Relaxed crystal structures

LaCrSe3 (Pnma), relaxed in PBE:
{"group": "Pnma", "cell": {"a": 8.141, "b": 3.994, "c": 13.927}, "sites": [["La", "4c", 0.4049, 0.25, 0.8294], ["Cr", "4c", 0.1539, 0.25, 0.0506], ["Se", "4c", 0.307, 0.25, 0.2095], ["Se", "4c", 0.1614, 0.25, 0.4967], ["Se", "4c", 0.016, 0.25, 0.8898]]}

KCr3Se3S2 (C2/m), relaxed in PBE:
{"group": "C2/m", "cell": {"a": 17.646, "b": 3.635, "c": 14.057, "beta": 122.89}, "sites": [["K", "4i", 0.2874, 0, 0.167], ["Cr", "2a", 0, 0, 0], ["Cr", "2c", 0, 0, 0.5], ["Cr", "4i", 0.5564, 0, 0.2588], ["Cr", "4i", 0.6725, 0, 0.5024], ["Se", "4i", 0.6082, 0, 0.1237], ["Se", "4i", 0.9462, 0, 0.1371], ["Se", "4i", 0.8324, 0, 0.3795], ["S", "4i", 0.1657, 0, 0.3789], ["S", "4i", 0.5116, 0, 0.3956]]}

KCr3Se3S2 (P21/m), relaxed in PBE:
{"group": "P2_1/m", "cell": {"a": 12.442, "b": 3.638, "c": 8.716, "beta": 107.74}, "sites": [["K", "2e", 0.3366, 0.25, 0.0262], ["Cr", "2e", 0.0701, 0.25, 0.1881], ["Cr", "2e", 0.1305, 0.25, 0.5213], ["Cr", "2e", 0.3778, 0.75, 0.5105], ["Se", "2e", 0.8825, 0.25, 0.9776], ["Se", "2e", 0.7517, 0.25, 0.3125], ["Se", "2e", 0.5013, 0.75, 0.3217], ["S", "2e", 0.0176, 0.75, 0.3474], ["S", "2e", 0.2603, 0.25, 0.3705]]}

NaCr3Se3S2 (P21/m), relaxed in PBE:
{"group": "P2_1/m", "cell": {"a": 12.36, "b": 3.598, "c": 8.625, "beta": 110.81}, "sites": [["Na", "2e", 0.322, 0.25, 0.0325], ["Cr", "2e", 0.0719, 0.25, 0.1935], ["Cr", "2e", 0.1375, 0.25, 0.5372], ["Cr", "2e", 0.3875, 0.75, 0.5275], ["Se", "2e", 0.8776, 0.25, 0.9709], ["Se", "2e", 0.7359, 0.25, 0.2858], ["Se", "2e", 0.4799, 0.75, 0.3056], ["S", "2e", 0.0194, 0.75, 0.3509], ["S", "2e", 0.2643, 0.25, 0.3896]]}

CsCr3Se3S2 (P21/m), relaxed in PBE:
{"group": "P2_1/m", "cell": {"a": 12.594, "b": 3.669, "c": 8.875, "beta": 105.67}, "sites": [["Cs", "2e", 0.3477, 0.25, 0.0179], ["Cr", "2e", 0.0682, 0.25, 0.1845], ["Cr", "2e", 0.1239, 0.25, 0.5101], ["Cr", "2e", 0.3687, 0.75, 0.4981], ["Se", "2e", 0.8868, 0.25, 0.9808], ["Se", "2e", 0.7642, 0.25, 0.3323], ["Se", "2e", 0.5145, 0.75, 0.3416], ["S", "2e", 0.0157, 0.75, 0.3443], ["S", "2e", 0.2548, 0.25, 0.359]]}
